Relaxed point defects in Ag4TeSO4 (P213)

Each is one defect in a periodic cell, named by the atoms that it adds and removes. Nearby atoms may have rearranged, and its site needn't be the most stable one. Unless it was free, the lattice is the bulk crystal's, which may come from another functional.

One S vacancy (Ag32O32S7Te8, charge -2, atomic moments summing to 1.7 μB), loosely relaxed in r2SCAN:
79
Lattice="8.7415 8.7415 0 8.7415 0 -8.7415 0 8.7415 -8.7415" pbc="T T T"
O 15.232 15.669 -15.696
O 13.045 13.505 -15.157
Ag 8.89 9.697 -14.944
O 10.681 11.603 -14.369
Ag 12.996 11.588 -14.431
Ag 15.016 13.54 -14.068
O 10.304 12.714 -13.807
Ag 12.443 14.807 -13.357
Ag 8.043 6.893 -13.187
O 6.783 9.014 -13
O 12.871 10.218 -12.917
Ag 10.941 9.023 -12.796
O 8.524 10.643 -12.696
S 7.559 9.764 -11.967
Te 5.89 5.843 -11.56
Ag 13.524 11.984 -11.636
O 8.328 8.778 -11.181
O 6.672 10.576 -11.131
O 15.767 10.667 -11.133
O 10.573 14.899 -10.837
O 9.055 4.422 -10.702
O 10.701 6.199 -10.716
Ag 4.172 7.796 -10.637
O 9.027 13.031 -10.611
Ag 12.46 7.886 -10.5
Te 11.481 10.421 -10.227
Te 2.855 10.165 -10.134
S 9.797 5.412 -9.874
S 9.736 14.148 -9.909
Ag 6.887 4.121 -9.625
Ag 6.786 12.691 -9.623
O 8.695 14.995 -9.268
O 8.813 6.275 -9.179
Ag 13.931 10.598 -9.021
Ag 12.891 13.16 -8.992
O 10.567 4.663 -8.838
Ag 8.608 8.642 -8.848
O 10.559 13.539 -8.826
O 6.214 8.391 -8.701
O 15.109 8.575 -8.714
Ag 8.835 17.296 -8.743
Ag 9.565 2.466 -8.56
Ag 12.957 4.471 -8.582
O 13.418 6.868 -8.589
Ag 5.05 10.566 -8.55
O 4.453 6.764 -8.458
Ag 9.55 11.268 -8.469
Ag 11.257 8.934 -7.926
S 14.327 7.719 -7.778
S 5.472 7.551 -7.711
Te 7.142 2.837 -7.208
Te 7.198 11.542 -7.077
O 6.419 6.634 -7.045
Ag 8.524 14.033 -6.963
Ag 8.586 5.172 -6.864
O 13.481 8.609 -6.923
O 4.827 8.433 -6.728
O 3.9 4.156 -6.466
O 11.131 11.014 -6.271
Ag 8.913 9.544 -6.214
Te 1.468 7.331 -6.096
Te 10.308 7.181 -5.985
S 3.249 3.195 -5.533
Ag 5.929 4.826 -5.481
O 4.303 2.46 -4.782
Ag 7.87 6.888 -4.624
Ag 13.208 8.799 -4.551
O 2.448 3.973 -4.542
Ag 8.828 12.97 -4.371
O 7.152 9.184 -4.321
Ag 3.186 6.186 -4.186
Ag 5.005 8.219 -4.244
Ag 8.129 4.205 -4.028
O 8.96 10.671 -3.872
Ag 10.695 8.366 -3.5
S 7.912 9.853 -3.218
Te 5.783 5.837 -2.908
Ag 4.365 3.449 -2.474
O 8.566 8.789 -2.411

One S vacancy (Ag32O32S7Te8, charge -1, atomic moments summing to 0.8 μB), loosely relaxed in r2SCAN:
79
Lattice="8.7415 8.7415 0 8.7415 0 -8.7415 0 8.7415 -8.7415" pbc="T T T"
O 15.228 15.627 -15.65
O 13.025 13.473 -15.12
Ag 8.876 9.65 -14.981
O 10.692 11.581 -14.497
Ag 12.983 11.631 -14.326
Ag 15.037 13.535 -14.065
O 10.239 12.676 -14.012
Ag 12.451 14.858 -13.342
Ag 8.038 6.894 -13.172
O 6.806 9.015 -12.982
O 12.807 10.225 -12.887
Ag 10.877 8.941 -12.707
O 8.565 10.636 -12.728
S 7.598 9.776 -11.971
Te 5.883 5.833 -11.55
Ag 13.508 11.97 -11.62
O 8.372 8.798 -11.178
O 15.706 10.671 -11.176
O 6.732 10.613 -11.139
O 10.586 14.903 -10.847
O 9.075 4.428 -10.691
O 10.723 6.208 -10.697
Ag 4.118 7.769 -10.619
O 9.033 13.041 -10.607
Ag 12.538 7.861 -10.482
Te 11.487 10.378 -10.217
S 9.822 5.414 -9.859
S 9.765 14.148 -9.909
Ag 6.913 4.089 -9.636
Ag 6.797 12.766 -9.624
O 8.837 6.276 -9.159
O 8.74 14.996 -9.239
Ag 13.927 10.579 -8.994
Ag 12.94 13.177 -8.964
O 10.591 4.656 -8.828
Ag 8.628 8.655 -8.846
O 10.603 13.523 -8.846
Ag 8.808 17.31 -8.799
O 6.236 8.415 -8.675
O 15.092 8.524 -8.679
Ag 5.104 10.562 -8.698
Ag 9.535 2.471 -8.596
Ag 12.962 4.452 -8.551
O 13.405 6.816 -8.534
O 4.463 6.795 -8.448
Ag 9.58 11.291 -8.437
Ag 11.274 8.924 -7.895
S 5.467 7.591 -7.69
S 14.319 7.676 -7.732
Te 7.133 2.816 -7.208
Te 7.169 11.55 -7.112
O 6.396 6.679 -6.991
Ag 8.544 14.016 -6.974
Ag 8.503 5.213 -6.904
O 13.477 8.567 -6.878
O 4.803 8.488 -6.733
O 3.909 4.164 -6.472
O 11.148 11.012 -6.29
Ag 8.906 9.553 -6.219
Te 1.479 7.309 -6.068
Te 10.291 7.169 -5.976
S 3.258 3.196 -5.546
Ag 5.931 4.814 -5.46
O 4.313 2.47 -4.789
O 2.445 3.965 -4.557
Ag 7.882 6.879 -4.586
Ag 4.481 0.093 -4.497
Ag 0.111 4.254 -4.362
O 7.103 9.179 -4.361
Ag 4.963 8.224 -4.302
Ag 3.2 6.149 -4.159
Ag 8.134 4.185 -4.014
O 8.895 10.69 -3.922
Ag 10.675 8.414 -3.527
S 7.858 9.862 -3.261
Te 5.79 5.869 -2.893
Ag 4.371 3.466 -2.475
O 8.526 8.809 -2.452
Te 2.826 1.438 -1.432

One S vacancy (Ag32O32S7Te8, charge -3, atomic moments summing to 0.9 μB), loosely relaxed in r2SCAN:
79
Lattice="8.7415 8.7415 0 8.7415 0 -8.7415 0 8.7415 -8.7415" pbc="T T T"
Ag 12.994 13.175 -17.222
O 15.228 15.649 -15.699
O 13.029 13.555 -15.068
Ag 8.997 9.682 -14.853
O 10.524 11.562 -14.785
O 10.041 12.786 -14.354
Ag 12.75 11.641 -14.316
Ag 14.96 13.359 -13.951
Ag 12.46 14.884 -13.334
Ag 7.914 6.868 -13.174
O 6.753 9.016 -12.943
O 12.817 10.201 -12.874
Ag 10.938 8.97 -12.785
Ag 8.444 12.981 -12.766
O 8.516 10.618 -12.623
S 7.532 9.762 -11.908
Ag 13.492 11.966 -11.606
Te 5.86 5.819 -11.5
O 15.749 10.649 -11.154
O 8.262 8.769 -11.102
O 6.637 10.592 -11.092
O 10.672 6.285 -10.8
O 10.595 14.949 -10.782
O 9.071 4.47 -10.748
Ag 4.108 7.769 -10.638
Ag 12.491 7.911 -10.484
O 8.994 13.142 -10.517
Te 11.422 10.43 -10.214
S 9.823 5.461 -9.936
S 9.769 14.222 -9.825
Ag 6.935 4.057 -9.623
Ag 6.808 12.728 -9.579
O 8.845 6.303 -9.203
O 8.786 15.105 -9.151
Ag 13.883 10.567 -9.027
Ag 12.938 13.159 -8.966
O 10.642 4.724 -8.939
O 15.117 8.499 -8.775
Ag 8.597 8.675 -8.79
O 10.6 13.564 -8.784
O 6.206 8.349 -8.653
Ag 0.094 8.693 -8.709
O 13.404 6.834 -8.586
Ag 5.061 10.528 -8.628
Ag 9.747 2.536 -8.423
O 4.413 6.76 -8.437
Ag 9.532 11.311 -8.419
Ag 11.264 8.946 -7.911
S 14.336 7.691 -7.802
S 5.439 7.52 -7.672
Te 7.122 2.69 -7.266
Ag 8.491 5.116 -7.078
Te 7.155 11.494 -7.065
O 6.364 6.58 -7.006
O 13.519 8.616 -6.96
Ag 8.377 14.015 -6.967
O 4.801 8.405 -6.693
O 3.966 4.201 -6.443
O 11.18 11.064 -6.325
Ag 8.976 9.557 -6.174
Te 10.333 7.15 -6.027
Te 1.409 7.22 -5.99
S 3.285 3.229 -5.553
Ag 6.112 4.566 -5.425
O 4.321 2.479 -4.791
Ag 7.873 6.85 -4.78
O 2.461 3.984 -4.568
Ag 4.448 0.123 -4.54
Ag 8.858 13.009 -4.398
O 7.187 9.155 -4.321
Ag 3.285 6.161 -4.166
Ag 5.025 8.253 -4.227
O 8.954 10.687 -3.875
Ag 10.671 8.377 -3.569
S 7.921 9.848 -3.22
Te 5.869 5.828 -2.972
Ag 4.41 3.478 -2.443
O 8.59 8.814 -2.394
Te 2.857 1.433 -1.443

O in place of one Ag atom (Ag31O33S8Te8, charge -3), loosely relaxed in r2SCAN:
80
Lattice="8.7415 8.7415 0 8.7415 0 -8.7415 0 8.7415 -8.7415" pbc="T T T"
O 15.011 15.361 -15.83
O 8.142 9.112 -15.53
O 11.195 11.193 -14.981
O 12.8 13.018 -15.017
S 12.064 12.03 -14.168
Ag 15.004 13.484 -14.061
Ag 7.839 7.341 -13.857
O 13.07 11.231 -13.419
Ag 4.533 8.74 -13.182
O 11.259 12.803 -13.176
Ag 8.856 12.878 -13.195
Ag 8.862 4.643 -13.011
O 6.8 9.272 -12.886
Ag 12.28 14.947 -12.91
O 8.763 10.63 -12.512
Ag 10.529 8.696 -12.302
S 7.677 9.879 -11.853
Te 6.037 6.024 -11.671
O 15.473 10.573 -11.164
Ag 13.516 12.336 -11.172
O 8.31 8.792 -11.062
O 6.867 10.755 -10.991
O 9.103 4.524 -10.682
O 10.596 6.443 -10.7
Ag 12.878 7.828 -10.678
O 9.156 13.183 -10.725
O 10.718 15.047 -10.745
Ag 4.174 7.842 -10.569
Te 11.686 10.292 -10.267
S 9.823 5.543 -9.858
S 9.901 14.173 -9.905
Ag 6.951 12.921 -9.57
Ag 6.973 4.182 -9.372
O 8.791 6.292 -9.078
O 8.906 14.972 -9.131
O 10.681 4.813 -8.893
O 10.748 13.432 -8.926
O 14.789 8.296 -8.848
Ag 5.245 10.633 -8.839
Ag 14.07 10.694 -8.804
Ag 9.451 2.672 -8.675
Ag 13.032 4.483 -8.656
Ag 8.662 8.646 -8.747
O 6.294 8.439 -8.622
Ag 9.634 11.256 -8.609
Ag 4.411 4.541 -8.499
O 12.965 6.821 -8.366
O 4.44 6.927 -8.366
Ag 11.285 8.931 -7.873
S 14.11 7.563 -7.755
S 5.426 7.755 -7.619
Ag 2.205 9.169 -7.623
Te 7.276 11.619 -7.155
Te 7.407 2.181 -6.974
Ag 8.42 5.086 -7.004
O 4.7 8.812 -6.87
Ag 8.72 13.998 -6.931
O 13.539 8.551 -6.802
O 6.214 6.921 -6.718
O 11.217 11.091 -6.29
O 4.015 4.215 -6.151
Ag 9.011 9.676 -6.163
Te 10.26 7.239 -5.88
Te 1.761 7.133 -5.826
S 3.277 3.171 -5.383
Ag 6.268 4.399 -5.34
O 4.297 2.348 -4.671
Ag 7.792 6.761 -4.705
Ag 4.43 8.822 -4.51
O 2.429 3.837 -4.368
O 6.839 9.034 -4.302
Ag 3.572 6.128 -4.176
O 8.54 10.733 -4.033
Ag 10.636 8.61 -3.513
S 7.619 9.822 -3.305
Te 5.938 5.816 -2.793
Ag 4.558 3.433 -2.476
O 8.443 8.853 -2.515
Te 2.817 1.503 -1.395
Ag 8.53 8.6 -0.191
